Relaxed surfaces of Mo2O3 (R-3c)

Miller indices refer to the conventional cell with roughly a = 4.7 Å, c = 16.7 Å. A slab's termination, or an adsorbate's site, needn't be the most stable one. Unless it was free, the lattice is the bulk crystal's, which may come from another functional.

A (0001) slab (8 Mo and 12 O atoms), relaxed in r2SCAN:
20
Lattice="4.6438 0 0 -2.3219 4.0216 0 0 0 25.6625" pbc="T T F"
O 1.81 0.006 8.415
O 3.734 1.565 8.415
O 1.422 2.451 8.415
Mo 0 0 8.566
Mo 0 2.681 9.939
Mo 2.322 1.341 10.036
O 0.806 1.405 11.463
O -1.508 2.621 11.463
O 0.702 4.017 11.463
Mo 0 0 12.75
Mo 0 2.681 12.912
O 1.508 0.06 14.2
O 3.838 1.276 14.2
O 1.62 2.686 14.2
Mo 2.322 1.341 15.626
Mo 0 0 15.723
Mo 0 2.681 17.096
O 3.222 0.23 17.247
O 0.91 1.116 17.247
O 2.834 2.675 17.247

A (0001) slab with CO added as an adsorbate (1 C, 24 Mo and 37 O atoms), relaxed in r2SCAN with the first 42 atoms held:
62
Lattice="0 8.0433 0 -6.9657 4.0216 0 0 0 25.6625" pbc="T T F"
O -0.91 1.565 7.165
O -3.222 2.451 7.165
O -5.156 4.027 7.165
O -0.512 4.027 7.165
O -3.232 5.586 7.165
O -5.544 6.473 7.165
O -0.9 6.473 7.165
O -2.834 8.049 7.165
O -5.554 9.608 7.165
Mo 0 0 7.316
Mo -2.322 4.022 7.316
Mo -4.644 8.043 7.316
Mo -4.644 2.681 8.689
Mo 0 2.681 8.689
Mo -2.322 6.703 8.689
Mo -2.322 1.341 8.786
Mo -4.644 5.362 8.786
Mo 0 5.362 8.786
O -1.508 2.621 10.213
O -3.942 4.017 10.213
O -6.16 5.427 10.213
O -1.516 5.427 10.213
O -3.83 6.642 10.213
O -6.264 8.039 10.213
O -1.62 8.039 10.213
O -3.838 9.449 10.213
O -6.152 10.664 10.213
Mo 0 0 11.5
Mo -2.322 4.022 11.5
Mo -4.644 8.043 11.5
Mo -4.644 2.681 11.662
Mo 0 2.681 11.662
Mo -2.322 6.703 11.662
O -0.806 1.276 12.95
O -3.024 2.686 12.95
O -5.458 4.082 12.95
O -0.814 4.082 12.95
O -3.128 5.297 12.95
O -5.346 6.707 12.95
O -0.702 6.707 12.95
O -3.136 8.104 12.95
O -5.45 9.319 12.95
Mo -2.37 4.032 14.432
Mo -4.609 5.227 14.391
Mo -4.615 8.225 14.436
Mo -6.938 9.409 14.358
Mo -2.486 9.457 14.369
Mo -6.847 11.95 14.456
O -3.736 6.729 15.418
O -1.633 7.966 15.399
O -1.648 2.634 15.77
Mo -4.802 2.934 15.791
O -6.172 5.329 15.82
O -6.114 8.101 15.771
O -3.832 9.339 15.943
O -3.612 4.421 16.059
O -6.706 10.645 16.059
Mo -1.929 6.043 16.171
Mo -0.105 2.847 16.744
O -1.236 4.784 17.173
C -6.89 6.543 18.696
O -6.805 6.389 19.838

A (0001) slab (24 Mo and 36 O atoms), relaxed in r2SCAN with the first 42 atoms held:
60
Lattice="0 8.0433 0 -6.9657 4.0216 0 0 0 25.6625" pbc="T T F"
O -0.91 1.565 7.165
O -3.222 2.451 7.165
O -5.156 4.027 7.165
O -0.512 4.027 7.165
O -3.232 5.586 7.165
O -5.544 6.473 7.165
O -0.9 6.473 7.165
O -2.834 8.049 7.165
O -5.554 9.608 7.165
Mo 0 0 7.316
Mo -2.322 4.022 7.316
Mo -4.644 8.043 7.316
Mo -4.644 2.681 8.689
Mo 0 2.681 8.689
Mo -2.322 6.703 8.689
Mo -2.322 1.341 8.786
Mo -4.644 5.362 8.786
Mo 0 5.362 8.786
O -1.508 2.621 10.213
O -3.942 4.017 10.213
O -6.16 5.427 10.213
O -1.516 5.427 10.213
O -3.83 6.642 10.213
O -6.264 8.039 10.213
O -1.62 8.039 10.213
O -3.838 9.449 10.213
O -6.152 10.664 10.213
Mo 0 0 11.5
Mo -2.322 4.022 11.5
Mo -4.644 8.043 11.5
Mo -4.644 2.681 11.662
Mo 0 2.681 11.662
Mo -2.322 6.703 11.662
O -0.806 1.276 12.95
O -3.024 2.686 12.95
O -5.458 4.082 12.95
O -0.814 4.082 12.95
O -3.128 5.297 12.95
O -5.346 6.707 12.95
O -0.702 6.707 12.95
O -3.136 8.104 12.95
O -5.45 9.319 12.95
Mo -4.615 5.246 14.367
Mo -4.615 8.249 14.443
Mo -6.955 9.386 14.376
Mo -2.481 9.474 14.363
Mo -6.854 11.954 14.44
Mo -2.39 4.024 14.467
O -3.713 6.727 15.4
O -1.617 8.003 15.41
Mo -4.768 2.848 15.748
O -6.267 5.522 15.764
O -1.849 2.631 15.938
O -3.773 9.281 15.936
O -5.953 8.296 15.98
O -3.709 4.41 16.056
O -6.667 10.741 16.105
Mo -1.886 6.101 16.174
Mo -0.169 3.005 16.407
O -1.288 4.902 17.293

A (0001) slab with H added as an adsorbate (1 H, 24 Mo and 36 O atoms), relaxed in r2SCAN with the first 42 atoms held:
61
Lattice="0 8.0433 0 -6.9657 4.0216 0 0 0 25.6625" pbc="T T F"
O -0.91 1.565 7.165
O -3.222 2.451 7.165
O -5.156 4.027 7.165
O -0.512 4.027 7.165
O -3.232 5.586 7.165
O -5.544 6.473 7.165
O -0.9 6.473 7.165
O -2.834 8.049 7.165
O -5.554 9.608 7.165
Mo 0 0 7.316
Mo -2.322 4.022 7.316
Mo -4.644 8.043 7.316
Mo -4.644 2.681 8.689
Mo 0 2.681 8.689
Mo -2.322 6.703 8.689
Mo -2.322 1.341 8.786
Mo -4.644 5.362 8.786
Mo 0 5.362 8.786
O -1.508 2.621 10.213
O -3.942 4.017 10.213
O -6.16 5.427 10.213
O -1.516 5.427 10.213
O -3.83 6.642 10.213
O -6.264 8.039 10.213
O -1.62 8.039 10.213
O -3.838 9.449 10.213
O -6.152 10.664 10.213
Mo 0 0 11.5
Mo -2.322 4.022 11.5
Mo -4.644 8.043 11.5
Mo -4.644 2.681 11.662
Mo 0 2.681 11.662
Mo -2.322 6.703 11.662
O -0.806 1.276 12.95
O -3.024 2.686 12.95
O -5.458 4.082 12.95
O -0.814 4.082 12.95
O -3.128 5.297 12.95
O -5.346 6.707 12.95
O -0.702 6.707 12.95
O -3.136 8.104 12.95
O -5.45 9.319 12.95
Mo -4.581 5.333 14.369
Mo -0.006 5.431 14.369
Mo -2.378 9.344 14.369
Mo -2.394 4.075 14.451
Mo -0.01 7.954 14.451
Mo -4.561 8.079 14.451
O -1.591 2.683 15.738
O -6.172 5.324 15.738
O -6.168 8.079 15.738
Mo -4.644 2.681 15.764
Mo -2.322 6.703 15.797
O -3.752 4.249 16.045
O -1.401 5.119 15.982
O -4.154 6.698 15.982
O -1.41 8.292 15.982
O -3.732 9.168 16.045
O -6.448 10.713 16.045
Mo 0 2.681 16.606
H 0 2.681 18.332

A (0001) slab (24 Mo and 36 O atoms), relaxed in r2SCAN with the first 42 atoms held:
60
Lattice="0 8.0433 0 -6.9657 4.0216 0 0 0 25.6625" pbc="T T F"
O -0.91 1.565 7.165
O -3.222 2.451 7.165
O -5.156 4.027 7.165
O -0.512 4.027 7.165
O -3.232 5.586 7.165
O -5.544 6.473 7.165
O -0.9 6.473 7.165
O -2.834 8.049 7.165
O -5.554 9.608 7.165
Mo 0 0 7.316
Mo -2.322 4.022 7.316
Mo -4.644 8.043 7.316
Mo -4.644 2.681 8.689
Mo 0 2.681 8.689
Mo -2.322 6.703 8.689
Mo -2.322 1.341 8.786
Mo -4.644 5.362 8.786
Mo 0 5.362 8.786
O -1.508 2.621 10.213
O -3.942 4.017 10.213
O -6.16 5.427 10.213
O -1.516 5.427 10.213
O -3.83 6.642 10.213
O -6.264 8.039 10.213
O -1.62 8.039 10.213
O -3.838 9.449 10.213
O -6.152 10.664 10.213
Mo 0 0 11.5
Mo -2.322 4.022 11.5
Mo -4.644 8.043 11.5
Mo -4.644 2.681 11.662
Mo 0 2.681 11.662
Mo -2.322 6.703 11.662
O -0.806 1.276 12.95
O -3.024 2.686 12.95
O -5.458 4.082 12.95
O -0.814 4.082 12.95
O -3.128 5.297 12.95
O -5.346 6.707 12.95
O -0.702 6.707 12.95
O -3.136 8.104 12.95
O -5.45 9.319 12.95
Mo -4.57 5.351 14.376
Mo -0.027 5.432 14.376
Mo -2.368 9.325 14.376
Mo -2.386 4.104 14.461
Mo -0.039 7.947 14.461
Mo -4.541 8.058 14.461
Mo -4.644 2.681 15.796
O -1.711 2.684 15.814
O -6.113 5.219 15.814
Mo -2.322 6.703 15.789
O -6.107 8.183 15.814
O -3.752 4.255 16.03
O -1.405 5.12 16.019
O -4.151 6.7 16.019
O -1.409 8.288 16.019
O -3.727 9.165 16.03
O -6.453 10.71 16.03
Mo 0 2.681 16.344

A (0001) slab (24 Mo and 36 O atoms), relaxed in HSE06+D4 with the first 42 atoms held:
60
Lattice="0 8.0433 0 -6.9657 4.0216 0 0 0 25.6625" pbc="T T F"
O -0.91 1.565 7.165
O -3.222 2.451 7.165
O -5.156 4.027 7.165
O -0.512 4.027 7.165
O -3.232 5.586 7.165
O -5.544 6.473 7.165
O -0.9 6.473 7.165
O -2.834 8.049 7.165
O -5.554 9.608 7.165
Mo 0 0 7.316
Mo -2.322 4.022 7.316
Mo -4.644 8.043 7.316
Mo -4.644 2.681 8.689
Mo 0 2.681 8.689
Mo -2.322 6.703 8.689
Mo -2.322 1.341 8.786
Mo -4.644 5.362 8.786
Mo 0 5.362 8.786
O -1.508 2.621 10.213
O -3.942 4.017 10.213
O -6.16 5.427 10.213
O -1.516 5.427 10.213
O -3.83 6.642 10.213
O -6.264 8.039 10.213
O -1.62 8.039 10.213
O -3.838 9.449 10.213
O -6.152 10.664 10.213
Mo 0 0 11.5
Mo -2.322 4.022 11.5
Mo -4.644 8.043 11.5
Mo -4.644 2.681 11.662
Mo 0 2.681 11.662
Mo -2.322 6.703 11.662
O -0.806 1.276 12.95
O -3.024 2.686 12.95
O -5.458 4.082 12.95
O -0.814 4.082 12.95
O -3.128 5.297 12.95
O -5.346 6.707 12.95
O -0.702 6.707 12.95
O -3.136 8.104 12.95
O -5.45 9.319 12.95
Mo -4.562 5.35 14.346
Mo -0.031 5.439 14.346
Mo -2.373 9.319 14.346
Mo -2.386 4.108 14.423
Mo -0.042 7.944 14.423
Mo -4.537 8.056 14.423
Mo -4.644 2.681 15.741
Mo -2.322 6.703 15.717
O -1.687 2.684 15.754
O -6.125 5.24 15.754
O -6.12 8.162 15.754
O -3.759 4.242 15.974
O -1.414 5.136 15.963
O -4.133 6.7 15.963
O -1.419 8.273 15.963
O -3.735 9.178 15.974
O -6.438 10.71 15.974
Mo 0 2.681 16.305

A (0001) slab with H added as an adsorbate (1 H, 24 Mo and 36 O atoms), relaxed in HSE06+D4 with the first 42 atoms held:
61
Lattice="0 8.0433 0 -6.9657 4.0216 0 0 0 25.6625" pbc="T T F"
O -0.91 1.565 7.165
O -3.222 2.451 7.165
O -5.156 4.027 7.165
O -0.512 4.027 7.165
O -3.232 5.586 7.165
O -5.544 6.473 7.165
O -0.9 6.473 7.165
O -2.834 8.049 7.165
O -5.554 9.608 7.165
Mo 0 0 7.316
Mo -2.322 4.022 7.316
Mo -4.644 8.043 7.316
Mo -4.644 2.681 8.689
Mo 0 2.681 8.689
Mo -2.322 6.703 8.689
Mo -2.322 1.341 8.786
Mo -4.644 5.362 8.786
Mo 0 5.362 8.786
O -1.508 2.621 10.213
O -3.942 4.017 10.213
O -6.16 5.427 10.213
O -1.516 5.427 10.213
O -3.83 6.642 10.213
O -6.264 8.039 10.213
O -1.62 8.039 10.213
O -3.838 9.449 10.213
O -6.152 10.664 10.213
Mo 0 0 11.5
Mo -2.322 4.022 11.5
Mo -4.644 8.043 11.5
Mo -4.644 2.681 11.662
Mo 0 2.681 11.662
Mo -2.322 6.703 11.662
O -0.806 1.276 12.95
O -3.024 2.686 12.95
O -5.458 4.082 12.95
O -0.814 4.082 12.95
O -3.128 5.297 12.95
O -5.346 6.707 12.95
O -0.702 6.707 12.95
O -3.136 8.104 12.95
O -5.45 9.319 12.95
Mo -4.572 5.332 14.34
Mo -0.01 5.44 14.34
Mo -2.384 9.336 14.34
Mo -2.398 4.079 14.414
Mo -0.011 7.948 14.414
Mo -4.556 8.081 14.414
Mo -4.644 2.681 15.696
O -1.586 2.686 15.69
O -6.177 5.327 15.69
Mo -2.322 6.703 15.726
O -6.169 8.074 15.69
O -1.408 5.131 15.927
O -4.139 6.697 15.927
O -1.418 8.28 15.927
O -3.76 4.236 15.99
O -3.739 9.182 15.99
O -6.432 10.712 15.99
Mo 0 2.681 16.512
H 0 2.681 18.228

A (0001) slab (8 Mo and 12 O atoms), relaxed in RPBE:
20
Lattice="4.7194 0 0 -2.3597 4.0871 0 0 0 25.7048" pbc="T T F"
O 1.823 0.005 8.407
O 3.803 1.576 8.407
O 1.453 2.506 8.407
Mo 0 0 8.611
Mo 0 2.725 9.938
Mo 2.36 1.362 10.043
O 0.818 1.433 11.481
O -1.528 2.662 11.481
O 0.71 4.079 11.481
Mo 0 0 12.769
Mo 0 2.725 12.935
O 1.528 0.062 14.224
O 3.901 1.292 14.224
O 1.65 2.733 14.224
Mo 2.36 1.362 15.662
Mo 0 0 15.767
Mo 0 2.725 17.094
O 3.267 0.219 17.297
O 0.916 1.149 17.297
O 2.896 2.719 17.297

A (0001) slab with H added as an adsorbate (1 H, 24 Mo and 36 O atoms), relaxed in RPBE with the first 42 atoms held:
61
Lattice="0 8.1743 0 -7.0791 4.0871 0 0 0 25.7048" pbc="T T F"
O -0.916 1.576 7.157
O -3.267 2.506 7.157
O -5.256 4.092 7.157
O -0.537 4.092 7.157
O -3.276 5.663 7.157
O -5.626 6.593 7.157
O -0.907 6.593 7.157
O -2.896 8.18 7.157
O -5.635 9.75 7.157
Mo 0 0 7.361
Mo -2.36 4.087 7.361
Mo -4.719 8.174 7.361
Mo -4.719 2.725 8.688
Mo 0 2.725 8.688
Mo -2.36 6.812 8.688
Mo -2.36 1.362 8.793
Mo -4.719 5.45 8.793
Mo 0 5.45 8.793
O -1.528 2.662 10.231
O -4.009 4.079 10.231
O -6.261 5.52 10.231
O -1.542 5.52 10.231
O -3.888 6.75 10.231
O -6.369 8.166 10.231
O -1.65 8.166 10.231
O -3.901 9.607 10.231
O -6.248 10.837 10.231
Mo 0 0 11.519
Mo -2.36 4.087 11.519
Mo -4.719 8.174 11.519
Mo -4.719 2.725 11.685
Mo 0 2.725 11.685
Mo -2.36 6.812 11.685
O -0.818 1.292 12.974
O -3.07 2.733 12.974
O -5.551 4.15 12.974
O -0.832 4.15 12.974
O -3.178 5.379 12.974
O -5.429 6.82 12.974
O -0.71 6.82 12.974
O -3.191 8.237 12.974
O -5.537 9.466 12.974
Mo -4.653 5.416 14.406
Mo -0.005 5.524 14.406
Mo -2.422 9.495 14.406
Mo -2.439 4.142 14.489
Mo -0.008 8.079 14.489
Mo -4.633 8.215 14.489
Mo -4.719 2.725 15.771
O -1.613 2.728 15.787
O -6.276 5.413 15.787
Mo -2.36 6.812 15.81
O -6.269 8.207 15.787
O -1.432 5.216 16.022
O -4.206 6.806 16.022
O -1.442 8.413 16.022
O -3.82 4.305 16.09
O -3.801 9.33 16.09
O -6.538 10.888 16.09
Mo 0 2.725 16.646
H 0 2.725 18.385

A (0001) slab (24 Mo and 36 O atoms), relaxed in RPBE with the first 42 atoms held:
60
Lattice="0 8.1743 0 -7.0791 4.0871 0 0 0 25.7048" pbc="T T F"
O -0.916 1.576 7.157
O -3.267 2.506 7.157
O -5.256 4.092 7.157
O -0.537 4.092 7.157
O -3.276 5.663 7.157
O -5.626 6.593 7.157
O -0.907 6.593 7.157
O -2.896 8.18 7.157
O -5.635 9.75 7.157
Mo 0 0 7.361
Mo -2.36 4.087 7.361
Mo -4.719 8.174 7.361
Mo -4.719 2.725 8.688
Mo 0 2.725 8.688
Mo -2.36 6.812 8.688
Mo -2.36 1.362 8.793
Mo -4.719 5.45 8.793
Mo 0 5.45 8.793
O -1.528 2.662 10.231
O -4.009 4.079 10.231
O -6.261 5.52 10.231
O -1.542 5.52 10.231
O -3.888 6.75 10.231
O -6.369 8.166 10.231
O -1.65 8.166 10.231
O -3.901 9.607 10.231
O -6.248 10.837 10.231
Mo 0 0 11.519
Mo -2.36 4.087 11.519
Mo -4.719 8.174 11.519
Mo -4.719 2.725 11.685
Mo 0 2.725 11.685
Mo -2.36 6.812 11.685
O -0.818 1.292 12.974
O -3.07 2.733 12.974
O -5.551 4.15 12.974
O -0.832 4.15 12.974
O -3.178 5.379 12.974
O -5.429 6.82 12.974
O -0.71 6.82 12.974
O -3.191 8.237 12.974
O -5.537 9.466 12.974
Mo -4.642 5.434 14.412
Mo -0.026 5.524 14.412
Mo -2.411 9.477 14.412
Mo -2.431 4.171 14.502
Mo -0.037 8.071 14.502
Mo -4.611 8.194 14.502
Mo -4.719 2.725 15.794
Mo -2.36 6.812 15.812
O -1.733 2.729 15.854
O -6.217 5.309 15.854
O -6.209 8.31 15.854
O -3.821 4.31 16.078
O -1.437 5.217 16.064
O -4.203 6.81 16.064
O -1.44 8.409 16.064
O -3.796 9.328 16.078
O -6.542 10.885 16.078
Mo 0 2.725 16.371
